Relaxed structures: Pm-3m Ti3AlN(110) on P42/mnm SnO2(100)

2 cells of Ti3AlN(110) on 3 of SnO2(100), with [1-10] along [01-1]; the film is strained by +0.1% and −4.5% in the plane and +2.4% along its normal. The learned potential PET-MAD placed the film on the substrate, for up to three pairs of terminations. DFT then relaxed up to 6 Å on each side of the interface, with the rest of the substrate held and the rest of the film rigid, and the same atoms of each slab alone.

The interface (8 Al, 8 N, 48 O, 24 Sn and 24 Ti atoms), relaxed in r2SCAN+rVV10:
112
Lattice="3.2048 4.7519 0 -6.4097 4.7519 0 0 0 44.8" pbc="T T F"
O -0.001 1.725 7.074
O -3.206 6.477 7.074
O -0.001 6.477 7.074
Sn -1.603 2.321 8.108
Sn -4.808 7.073 8.108
Sn -1.603 7.073 8.108
O -3.205 3.425 8.968
O 0 3.425 8.968
O -3.205 8.177 8.968
O -4.809 5.725 9.626
O -1.604 5.725 9.626
O 1.601 5.725 9.626
Sn -0.001 0.005 10.51
Sn -3.206 4.757 10.51
Sn -0.001 4.757 10.51
O -4.809 3.822 11.418
O -1.604 3.822 11.418
O 1.601 3.822 11.418
O 0 1.451 11.969
O -3.205 6.203 11.969
O 0 6.203 11.969
Sn -1.602 2.376 12.882
Sn 1.602 2.376 12.882
Sn -1.602 7.128 12.882
O -3.205 3.299 13.806
O 0 3.3 13.806
O -3.205 8.052 13.806
O -4.807 5.676 14.334
O -1.602 5.676 14.334
O 1.602 5.676 14.334
Sn 0 0 15.258
Sn -3.205 4.752 15.258
Sn 0 4.752 15.258
O -4.807 3.828 16.182
O -1.602 3.828 16.182
O 1.602 3.828 16.182
O 0 1.452 16.71
O -3.205 6.204 16.71
O 0 6.204 16.71
Sn -1.602 2.376 17.634
Sn 1.602 2.376 17.634
Sn -1.602 7.128 17.634
O -3.205 3.299 18.558
O 0 3.3 18.558
O -3.205 8.052 18.558
O -4.807 5.676 19.087
O -1.602 5.676 19.087
O 1.602 5.676 19.087
Sn 0 0 20.01
Sn -3.205 4.752 20.01
Sn 0 4.752 20.01
O -4.803 3.847 20.977
O -1.609 3.849 20.975
O 1.607 3.854 20.958
O -0.002 1.491 21.422
O -3.191 6.214 21.445
O -0.002 6.191 21.502
Sn -1.59 2.367 22.384
Sn -4.8 7.119 22.352
Sn -1.613 7.114 22.392
O 0.016 3.267 23.348
O -3.215 3.185 23.44
O -3.209 7.969 23.388
O -4.823 5.646 23.757
O -1.639 5.577 23.837
O 1.697 5.594 23.783
Sn 0.038 4.785 24.696
Sn -6.348 4.743 24.827
Sn -3.255 4.732 24.804
O -1.554 3.027 25.91
O -1.393 6.82 26.754
Ti -2.634 1.986 27.009
O 1.209 2.81 27.212
Ti -4.968 4.021 27.223
Ti -3.386 6.56 27.223
Ti -0.493 3.819 27.346
Ti 2.052 4.197 28.453
N 0.403 5.319 28.494
Al 0.523 1.685 28.622
N -2.807 7.771 28.739
Al -2.782 4.197 28.826
Ti -1.225 6.494 28.887
Ti -1.833 1.801 29.96
Ti -0.218 4.181 30.202
Ti -5.206 4.262 30.153
Ti -3.562 6.634 30.287
N -1.152 2.904 31.595
Ti -2.717 4.129 31.619
Ti 0.479 1.786 31.699
Al 2.069 4.163 31.663
N -4.353 5.293 31.664
Al -1.114 6.488 31.663
Ti -1.949 1.695 33.134
Ti -5.154 4.071 33.134
Ti -0.352 4.078 33.139
Ti -3.557 6.454 33.139
Al 0.453 1.702 34.618
Al -2.752 4.078 34.618
Ti 2.052 4.075 34.561
N 0.453 5.266 34.63
Ti -1.153 6.451 34.561
N -2.752 7.642 34.63
Ti -1.952 1.657 36.166
Ti -5.156 4.033 36.166
Ti -0.351 4.115 36.163
Ti -3.556 6.491 36.163
Al 2.053 4.077 37.418
Al -1.151 6.453 37.418
N -1.145 2.886 37.513
N -4.35 5.262 37.513
Ti 0.453 1.699 37.76
Ti -2.751 4.075 37.76

The strained slab of Pm-3m Ti3AlN(110) alone (8 Al, 8 N and 24 Ti atoms), relaxed in r2SCAN+rVV10:
40
Lattice="3.2048 4.7519 0 -6.4097 4.7519 0 0 0 24" pbc="T T F"
Ti -4.758 3.528 6.595
Ti -0.682 4.705 6.594
Ti -2.137 2.014 6.825
Ti -3.298 6.219 6.822
Ti 2.086 4.114 7.811
Al 0.486 1.738 7.876
N 0.474 5.284 8.115
N -2.711 7.697 8.116
Al -2.719 4.115 8.337
Ti -1.116 6.494 8.546
Ti -0.174 3.945 9.584
Ti -5.266 4.283 9.583
Ti -1.748 1.558 9.659
Ti -3.689 6.669 9.661
N -1.12 2.919 11.118
Ti -2.722 4.109 11.067
N -4.321 5.304 11.119
Al 2.086 4.112 11.191
Al -1.119 6.486 11.206
Ti 0.485 1.736 11.294
Ti -1.918 1.728 12.644
Ti -5.123 4.104 12.644
Ti -0.322 4.111 12.648
Ti -3.526 6.487 12.648
Al 0.483 1.735 14.128
Al -2.721 4.11 14.128
Ti 2.083 4.108 14.071
N 0.484 5.299 14.139
Ti -1.122 6.484 14.071
N -2.721 7.675 14.139
Ti -1.921 1.69 15.675
Ti -5.125 4.066 15.675
Ti -0.321 4.148 15.672
Ti -3.525 6.524 15.672
Al 2.084 4.11 16.928
Al -1.121 6.486 16.928
N -1.114 2.919 17.022
N -4.319 5.295 17.022
Ti 0.484 1.731 17.27
Ti -2.72 4.107 17.27

The interface (8 Al, 8 N, 48 O, 24 Sn and 24 Ti atoms), relaxed in r2SCAN+rVV10:
112
Lattice="3.2048 4.7519 0 -6.4097 4.7519 0 0 0 44.8" pbc="T T F"
O -0.001 1.725 6.63
O -3.206 6.477 6.63
O -0.001 6.477 6.63
Sn -1.603 2.321 7.665
Sn -4.808 7.073 7.665
Sn -1.603 7.073 7.665
O -3.205 3.425 8.524
O 0 3.425 8.524
O -3.205 8.177 8.524
O -4.809 5.725 9.182
O -1.604 5.725 9.182
O 1.601 5.725 9.182
Sn -0.001 0.005 10.066
Sn -3.206 4.757 10.066
Sn -0.001 4.757 10.066
O -4.809 3.822 10.974
O -1.604 3.822 10.974
O 1.601 3.822 10.974
O 0 1.451 11.526
O -3.205 6.203 11.526
O 0 6.203 11.526
Sn -1.602 2.376 12.438
Sn 1.602 2.376 12.438
Sn -1.602 7.128 12.438
O -3.205 3.299 13.362
O 0 3.3 13.362
O -3.205 8.052 13.362
O -4.807 5.676 13.891
O -1.602 5.676 13.891
O 1.602 5.676 13.891
Sn 0 0 14.814
Sn -3.205 4.752 14.814
Sn 0 4.752 14.814
O -4.807 3.828 15.738
O -1.602 3.828 15.738
O 1.602 3.828 15.738
O 0 1.452 16.267
O -3.205 6.204 16.267
O 0 6.204 16.267
Sn -1.602 2.376 17.19
Sn 1.602 2.376 17.19
Sn -1.602 7.128 17.19
O -3.205 3.299 18.114
O 0 3.3 18.114
O -3.205 8.052 18.114
O -4.807 5.676 18.643
O -1.602 5.676 18.643
O 1.602 5.676 18.643
Sn 0 0 19.566
Sn -3.205 4.752 19.566
Sn 0 4.752 19.566
O -4.811 3.843 20.484
O -1.612 3.845 20.509
O 1.6 3.862 20.527
O 0.002 1.471 21.026
O 0.015 6.211 20.994
O -3.272 6.261 20.957
Sn -1.591 2.358 21.947
Sn -1.646 7.11 21.856
Sn 1.573 2.421 21.997
O -3.248 3.182 22.867
O -0.052 3.338 22.937
O -3.196 8.041 22.936
O -1.701 5.625 23.203
O -4.819 5.654 23.366
O 1.638 5.704 23.505
Sn -3.233 4.718 24.175
Sn -0.058 4.921 24.391
Sn -3.238 9.431 24.482
O 1.436 3.518 25.294
Ti 0.873 2.456 26.673
O -3.892 6.08 26.734
O -0.792 3.529 26.782
Ti -2.342 4.785 26.878
Ti -4.914 4.684 27.903
N -0.052 1.155 28.018
Ti -1.694 2.276 28.031
N -3.285 3.514 27.988
Al -0.07 4.646 28.243
Al -3.283 7.044 28.229
Ti 2.303 4.581 29.389
Ti -0.944 7.002 29.369
Ti 0.694 2.195 29.691
Ti -2.549 4.618 29.692
Al -1.697 2.317 31.018
N 1.56 3.563 31.027
Al -4.908 4.681 31.021
N -1.64 5.943 31.022
Ti -0.076 4.701 31.065
Ti -3.288 7.069 31.083
Ti 0.74 2.391 32.522
Ti -2.465 4.767 32.522
Ti 2.343 4.767 32.522
Ti -0.862 7.143 32.522
N -0.05 1.191 34.005
Ti -1.676 2.348 33.965
N -3.255 3.567 34.005
Ti -4.881 4.724 33.965
Al -0.095 4.721 33.997
Al -3.3 7.097 33.997
Ti 2.277 4.647 35.383
Ti -0.928 7.023 35.383
Ti 0.684 2.26 35.624
Ti -2.521 4.636 35.624
Al -1.734 2.244 36.797
Al -4.939 4.62 36.797
Ti -0.135 4.655 36.944
Ti -3.34 7.031 36.944
N 1.5 3.509 37.047
N -1.704 5.885 37.047
Ti 2.387 4.827 38.088
Ti -0.818 7.203 38.088

The strained slab of Pm-3m Ti3AlN(110) alone (8 Al, 8 N and 24 Ti atoms), relaxed in r2SCAN+rVV10:
40
Lattice="3.2048 4.7519 0 -6.4097 4.7519 0 0 0 25.6" pbc="T T F"
Ti 0.405 2.932 7.202
Ti -2.799 5.307 7.202
N -0.475 1.617 8.247
N -3.68 3.993 8.247
Ti -2.111 2.768 8.376
Ti -5.316 5.144 8.373
Al -0.507 5.112 8.477
Al -3.712 7.487 8.476
Ti 1.915 5.156 9.689
Ti -1.291 7.533 9.689
Ti 0.306 2.768 9.928
Ti -2.899 5.145 9.928
Al -2.056 2.856 11.282
N 1.185 4.08 11.294
Al -5.261 5.232 11.282
Ti -0.429 5.254 11.339
N -2.02 6.456 11.294
Ti -3.634 7.63 11.34
Ti 0.383 2.919 12.8
Ti -2.822 5.295 12.8
Ti 1.985 5.295 12.8
Ti -1.219 7.671 12.8
Ti -2.034 2.876 14.243
Ti -5.239 5.252 14.243
N -0.407 1.719 14.284
N -3.612 4.095 14.284
Al -0.452 5.249 14.276
Al -3.657 7.625 14.276
Ti 1.919 5.175 15.662
Ti -1.286 7.551 15.662
Ti 0.326 2.787 15.903
Ti -2.878 5.163 15.903
Al -2.091 2.771 17.075
Al -5.296 5.147 17.075
Ti -0.493 5.183 17.222
Ti -3.698 7.559 17.222
N 1.143 4.036 17.325
N -2.062 6.412 17.325
Ti 2.03 5.354 18.366
Ti -1.175 7.73 18.366

The interface (8 Al, 8 N, 48 O, 24 Sn and 24 Ti atoms), relaxed in r2SCAN+rVV10:
112
Lattice="3.2048 4.7519 0 -6.4097 4.7519 0 0 0 44.8" pbc="T T F"
O -0.001 1.725 6.904
O -3.206 6.477 6.904
O -0.001 6.477 6.904
Sn -1.603 2.321 7.939
Sn -4.808 7.073 7.939
Sn -1.603 7.073 7.939
O -3.205 3.425 8.798
O 0 3.425 8.798
O -3.205 8.177 8.798
O -4.809 5.725 9.456
O -1.604 5.725 9.456
O 1.601 5.725 9.456
Sn -0.001 0.005 10.341
Sn -3.206 4.757 10.341
Sn -0.001 4.757 10.341
O -4.809 3.822 11.248
O -1.604 3.822 11.248
O 1.601 3.822 11.248
O 0 1.451 11.8
O -3.205 6.203 11.8
O 0 6.203 11.8
Sn -1.602 2.376 12.713
Sn 1.602 2.376 12.713
Sn -1.602 7.128 12.713
O -3.205 3.299 13.636
O 0 3.3 13.636
O -3.205 8.052 13.636
O -4.807 5.676 14.165
O -1.602 5.676 14.165
O 1.602 5.676 14.165
Sn 0 0 15.088
Sn -3.205 4.752 15.088
Sn 0 4.752 15.088
O -4.807 3.828 16.012
O -1.602 3.828 16.012
O 1.602 3.828 16.012
O 0 1.452 16.541
O -3.205 6.204 16.541
O 0 6.204 16.541
Sn -1.602 2.376 17.464
Sn 1.602 2.376 17.464
Sn -1.602 7.128 17.464
O -3.205 3.299 18.388
O 0 3.3 18.388
O -3.205 8.052 18.388
O -4.807 5.676 18.917
O -1.602 5.676 18.917
O 1.602 5.676 18.917
Sn 0 0 19.84
Sn -3.205 4.752 19.84
Sn 0 4.752 19.84
O -4.81 3.841 20.774
O -1.601 3.837 20.766
O 1.604 3.839 20.779
O -0.006 1.473 21.274
O -3.195 6.211 21.288
O -0.003 6.193 21.29
Sn -1.612 2.381 22.199
Sn -4.805 7.119 22.199
Sn -1.593 7.133 22.213
O -3.195 3.287 23.144
O -0.006 3.266 23.189
O -3.208 8.018 23.174
O 1.623 5.64 23.628
O -4.828 5.661 23.63
O -1.595 5.707 23.707
Sn 0.015 0.024 24.585
Sn 0.01 4.777 24.582
Sn -3.219 4.777 24.687
O -2.226 2.444 26.179
O -4.015 6.926 26.265
Ti 0.158 5.995 27.252
Ti -3.226 8.219 27.269
Al -1.463 3.506 27.402
Al -4.855 5.979 27.52
O 0.039 2.382 27.674
N 1.685 4.729 27.744
N -1.522 7.11 27.75
Ti -2.206 5.726 28.941
Ti -3.971 3.62 29.014
Ti -0.76 1.209 29.106
Ti 0.792 3.588 29.089
N -3.122 4.768 30.525
Ti -4.716 5.959 30.537
N 0.068 2.386 30.565
Al 0.064 5.95 30.612
Al -3.131 8.345 30.576
Ti -1.542 3.573 30.702
Ti -2.354 6.005 32.021
Ti -0.706 1.2 32.078
Ti -3.957 3.633 32.067
Ti 0.926 3.558 32.058
Al -1.531 3.586 33.536
N 1.673 4.773 33.55
Al -4.736 5.962 33.536
Ti 0.069 5.96 33.549
N -1.532 7.149 33.55
Ti -3.136 8.336 33.549
Ti -0.733 1.209 35.03
Ti -3.938 3.585 35.03
Ti 0.875 3.588 35.029
Ti -2.33 5.964 35.029
N 0.071 2.402 36.49
Ti -1.531 3.59 36.485
N -3.134 4.778 36.49
Ti -4.736 5.966 36.485
Al 0.073 5.966 36.572
Al -3.131 8.342 36.572
Ti -0.684 1.242 37.951
Ti -3.889 3.618 37.951
Ti 0.834 3.558 37.954
Ti -2.371 5.934 37.954

The strained slab of Pm-3m Ti3AlN(110) alone (8 Al, 8 N and 24 Ti atoms), relaxed in r2SCAN+rVV10:
40
Lattice="3.2048 4.7519 0 -6.4097 4.7519 0 0 0 24" pbc="T T F"
Ti 0.09 5.967 6.728
Ti -3.115 8.343 6.727
N 1.693 4.778 6.943
N -1.512 7.154 6.942
Al -1.512 3.591 7.057
Al -4.717 5.967 7.057
Ti -0.709 1.242 8.323
Ti -3.914 3.619 8.323
Ti 0.889 3.564 8.324
Ti -2.316 5.941 8.324
Al 0.09 5.967 9.83
Al -3.115 8.342 9.831
N 0.09 2.403 9.852
Ti -1.513 3.59 9.915
N -3.115 4.779 9.852
Ti -4.718 5.966 9.916
Ti -0.72 1.214 11.354
Ti -3.924 3.588 11.354
Ti 0.897 3.59 11.357
Ti -2.306 5.965 11.357
Al -1.511 3.594 12.836
N 1.693 4.781 12.85
Al -4.716 5.97 12.836
Ti 0.089 5.968 12.849
N -1.512 7.157 12.85
Ti -3.116 8.344 12.849
Ti -0.713 1.216 14.33
Ti -3.917 3.592 14.33
Ti 0.895 3.595 14.329
Ti -2.31 5.971 14.329
N 0.091 2.409 15.79
Ti -1.511 3.598 15.784
N -3.114 4.785 15.79
Ti -4.715 5.973 15.784
Al 0.093 5.973 15.872
Al -3.111 8.349 15.872
Ti -0.664 1.25 17.251
Ti -3.869 3.625 17.251
Ti 0.854 3.566 17.254
Ti -2.351 5.942 17.254
